Relaxed structures from a DFT study of a free-standing (011) film of 8 cation layers cut from polar orthorhombic (Pca21) Hf0.5Zr0.5O2; polar axis c, Hf and Zr in alternate planes, 1×2 cell, with 1 × (O²⁻ added on the positive face and O²⁻ taken off on the negative face) per 75 Å² cell

They can include metastable forms, forms that only their symmetry keeps from distorting, and reference structures, such as a clean host or a free molecule. Many lattices were held, and may come from another functional. Learned potentials proposed many of the starting structures, and made any amorphous part.

A film (16 Hf, 64 O and 16 Zr atoms), relaxed in r2SCAN+rVV10:
96
Lattice="5.2481 0 0 0.0364 14.2837 0 0 0 27.9" pbc="T T F"
O 0.075 5.441 6.977
O 4.032 1.666 7.49
O 3.982 8.799 7.585
O 1.275 8.889 7.681
O 1.301 2.006 7.869
Zr 5.061 3.56 7.898
Hf 0.02 7.216 7.851
O 0.866 12.574 7.979
Hf 0.162 0.312 8.067
O 3.55 11.595 8.094
Zr 5.246 10.547 8.17
O 3.138 3.931 8.474
Hf 2.712 8.758 9.231
O 3.862 6.864 9.273
O 3.953 14.116 9.328
Hf 2.811 1.808 9.384
O 0.487 4.557 9.466
O 1.26 7.137 9.503
Zr 2.474 12.538 9.488
O 1.357 0.205 9.697
Zr 2.405 5.226 9.806
O 1.584 10.525 9.769
O 4.726 2.277 9.949
O 4.406 9.832 9.882
O 2.131 3.129 10.785
O 3.856 12.238 11.118
Zr 5.009 7.024 11.236
O 3.865 5.149 11.252
Zr 5.043 14.235 11.322
Hf 0.19 3.537 11.411
O 3.175 8.119 11.371
O 1.247 12.553 11.382
Hf 0.141 10.746 11.478
O 3.164 0.768 11.587
O 1.274 5.536 11.618
O 0.65 8.706 11.95
O 0.544 1.514 12.285
O 3.988 3.374 12.998
O 3.992 10.487 12.953
Hf 2.79 12.396 13.019
Hf 2.766 5.205 13.084
Zr 2.461 8.869 13.131
Zr 2.422 1.783 13.152
O 4.497 6.482 13.248
O 1.397 10.779 13.194
O 1.325 3.683 13.321
O 4.592 13.424 13.301
O 1.923 6.909 13.837
O 1.944 14.012 13.871
O 3.844 8.716 14.734
O 3.828 1.565 14.795
Zr 5.049 3.411 14.864
Hf 0.154 7.145 14.914
Zr 5.059 10.576 14.879
O 1.211 8.986 15
O 3.237 11.675 15.025
Hf 0.169 14.273 14.999
O 1.208 1.86 15.109
O 3.25 4.603 15.063
O 0.633 5.156 15.589
O 0.619 12.267 15.583
O 3.957 6.882 16.446
Hf 2.739 1.636 16.629
Hf 2.766 8.823 16.555
O 3.99 14.051 16.558
Zr 2.39 5.248 16.732
Zr 2.417 12.452 16.714
O 1.357 0.038 16.825
O 1.363 7.203 16.82
O 4.426 2.951 16.919
O 4.549 9.88 16.882
O 1.841 10.406 17.352
O 1.835 3.368 17.456
Zr 5.046 7.031 18.194
O 3.819 12.123 18.25
O 3.769 5.293 18.507
O 3.304 8.177 18.508
Zr 5.018 14.024 18.52
O 3.239 1.07 18.584
O 1.239 12.48 18.612
Hf 5.228 3.503 18.736
Hf 0.123 10.634 18.721
O 1.048 5.429 18.76
O 0.577 1.549 19.084
O 0.656 8.555 19.207
Hf 2.541 5.033 20.125
Hf 2.75 12.293 20.079
Zr 2.271 1.63 20.205
O 3.752 3.332 20.195
Zr 2.486 8.832 20.176
O 3.906 10.352 20.178
O 4.481 13.346 20.271
O 1.452 10.65 20.408
O 1.251 3.543 20.517
O 2.666 6.874 20.923
O 2.061 14.09 20.875

A film (16 Hf, 64 O and 16 Zr atoms), relaxed in r2SCAN+rVV10:
96
Lattice="5.2481 0 0 0.0364 14.2837 0 0 0 27.9" pbc="T T F"
O 0.077 5.449 6.984
O 4.029 1.665 7.502
O 3.986 8.806 7.591
O 1.279 8.896 7.686
O 1.299 2.009 7.879
Zr 5.059 3.566 7.91
Hf 0.023 7.221 7.859
O 0.871 12.579 7.991
Hf 0.163 0.316 8.082
O 3.555 11.602 8.107
Zr 5.252 10.554 8.177
O 3.131 3.95 8.46
Hf 2.715 8.766 9.234
O 3.863 6.874 9.282
O 3.96 14.121 9.35
Hf 2.811 1.813 9.389
O 0.48 4.583 9.472
O 1.262 7.149 9.513
Zr 2.478 12.544 9.5
O 1.361 0.21 9.712
Zr 2.403 5.228 9.806
O 1.586 10.528 9.778
O 4.722 2.311 9.936
O 4.411 9.837 9.89
O 2.13 3.151 10.77
O 3.857 12.24 11.136
Zr 5.007 7.029 11.236
O 3.862 5.158 11.261
Hf 0.189 3.544 11.414
O 3.173 8.134 11.379
O 1.249 12.548 11.39
Zr 5.051 14.229 11.352
Hf 0.142 10.747 11.486
O 3.177 0.784 11.595
O 1.267 5.544 11.63
O 0.646 8.709 11.966
O 0.553 1.532 12.26
O 3.987 3.369 13.004
O 3.99 10.49 12.966
Hf 2.789 12.411 13.032
Hf 2.763 5.208 13.084
Zr 2.458 8.863 13.138
Zr 2.414 1.768 13.167
O 1.4 10.776 13.209
O 1.332 3.677 13.329
O 4.483 6.508 13.251
O 4.596 13.428 13.331
O 1.915 6.919 13.85
O 1.927 14.021 13.85
O 3.832 1.535 14.811
O 3.827 8.729 14.762
Zr 5.051 3.402 14.865
Hf 0.141 7.139 14.923
Zr 5.048 10.584 14.861
O 3.261 4.63 15.045
O 1.188 8.988 15.042
O 3.251 11.724 15.041
O 1.197 1.84 15.129
Hf 0.179 14.239 15.083
O 0.625 5.167 15.57
O 0.662 12.229 15.588
O 3.954 6.896 16.469
Hf 2.76 1.61 16.618
Hf 2.732 8.801 16.573
Zr 2.385 5.214 16.716
O 4.092 14.045 16.686
Zr 2.434 12.414 16.752
O 1.524 14.257 16.799
O 4.409 3.015 16.888
O 1.349 7.18 16.865
O 4.471 9.977 16.889
O 1.825 3.38 17.398
O 1.822 10.358 17.435
Zr 5.02 6.967 18.218
O 3.713 5.283 18.507
O 3.311 8.194 18.537
O 3.694 12.215 18.485
O 3.3 1.232 18.583
O 1.009 12.369 18.582
Hf 5.213 3.469 18.718
Hf 5.228 10.541 18.731
O 0.997 5.371 18.827
O 0.64 1.559 18.911
Zr 4.955 14.045 18.885
O 0.601 8.515 19.237
Hf 2.544 4.957 20.142
Hf 2.448 12.261 20.085
Zr 2.254 1.478 20.184
O 3.82 3.35 20.239
Zr 2.419 8.787 20.19
O 3.774 10.355 20.23
O 1.32 3.38 20.496
O 1.298 10.614 20.474
O 3.762 13.881 20.517
O 1.268 13.973 20.473
O 2.641 6.836 20.916

A film (16 Hf, 64 O and 16 Zr atoms), relaxed in r2SCAN+rVV10:
96
Lattice="5.2481 0 0 0.0364 14.2837 0 0 0 28" pbc="T T F"
O 0.064 5.454 6.994
O 4.025 1.658 7.492
O 3.985 8.803 7.61
O 1.279 8.893 7.701
O 1.296 2.001 7.872
Zr 5.05 3.565 7.909
Hf 0.019 7.22 7.881
O 0.864 12.563 7.995
Hf 0.161 0.305 8.068
O 3.544 11.571 8.133
Zr 5.251 10.538 8.202
O 3.127 3.958 8.462
O 3.859 6.885 9.307
Hf 2.712 8.765 9.257
O 3.959 14.105 9.333
Hf 2.808 1.803 9.375
O 0.489 4.589 9.466
O 1.262 7.156 9.532
Zr 2.471 12.529 9.51
O 1.35 0.199 9.703
Zr 2.41 5.246 9.815
O 1.58 10.519 9.801
O 4.715 2.325 9.907
O 4.419 9.805 9.922
O 2.133 3.136 10.77
O 3.849 12.21 11.141
O 3.867 5.186 11.27
Zr 5.006 7.051 11.281
Zr 5.049 14.206 11.33
Hf 0.189 3.561 11.377
O 3.167 8.129 11.439
O 1.243 12.533 11.399
O 3.17 0.76 11.547
Hf 0.138 10.728 11.522
O 1.274 5.562 11.632
O 0.659 8.713 12.005
O 0.532 1.527 12.228
O 3.979 3.388 12.946
O 3.991 10.467 13.016
Hf 2.781 12.385 13.04
Zr 2.412 1.785 13.086
Hf 2.775 5.251 13.101
Zr 2.446 8.848 13.213
O 1.393 10.771 13.25
O 1.342 3.697 13.287
O 4.493 6.529 13.307
O 4.593 13.413 13.303
O 1.925 14.003 13.842
O 1.897 6.911 13.924
O 3.842 1.511 14.67
Zr 5.074 3.412 14.746
O 3.799 8.715 14.866
Zr 5.027 10.588 14.925
O 1.218 1.813 15.018
O 3.297 4.637 15.036
Hf 0.158 14.255 15.01
Hf 0.121 7.13 15.055
O 1.162 8.991 15.114
O 3.24 11.756 15.053
O 0.62 5.124 15.623
O 0.644 12.284 15.6
Hf 2.772 1.56 16.489
O 3.992 6.891 16.641
O 4.012 14.08 16.606
O 4.491 2.81 16.689
Zr 2.446 5.323 16.721
Hf 2.716 8.8 16.682
Zr 2.398 12.457 16.754
O 1.372 0.087 16.928
O 1.375 7.168 16.904
O 4.433 10.072 16.925
O 1.845 3.304 17.196
O 1.85 10.459 17.439
Hf 0.159 3.514 18.249
O 3.805 4.922 18.357
Zr 5.033 6.914 18.546
O 3.703 12.407 18.487
O 3.348 1.401 18.561
O 3.259 8.18 18.647
O 0.996 12.45 18.566
O 1.239 5.286 18.721
Hf 5.182 10.653 18.739
Zr 5.011 14.185 18.848
O 0.586 8.701 19.116
O 0.578 1.897 19.328
Hf 2.444 12.322 20.069
Hf 2.761 5.362 20.212
Zr 2.286 8.907 20.229
O 3.712 10.516 20.2
Zr 2.412 1.451 20.258
O 4.517 6.22 20.347
O 1.248 14.028 20.419
O 1.227 10.758 20.503
O 3.761 14.048 20.515
O 2.676 3.422 20.803
O 2.058 7.092 21.006
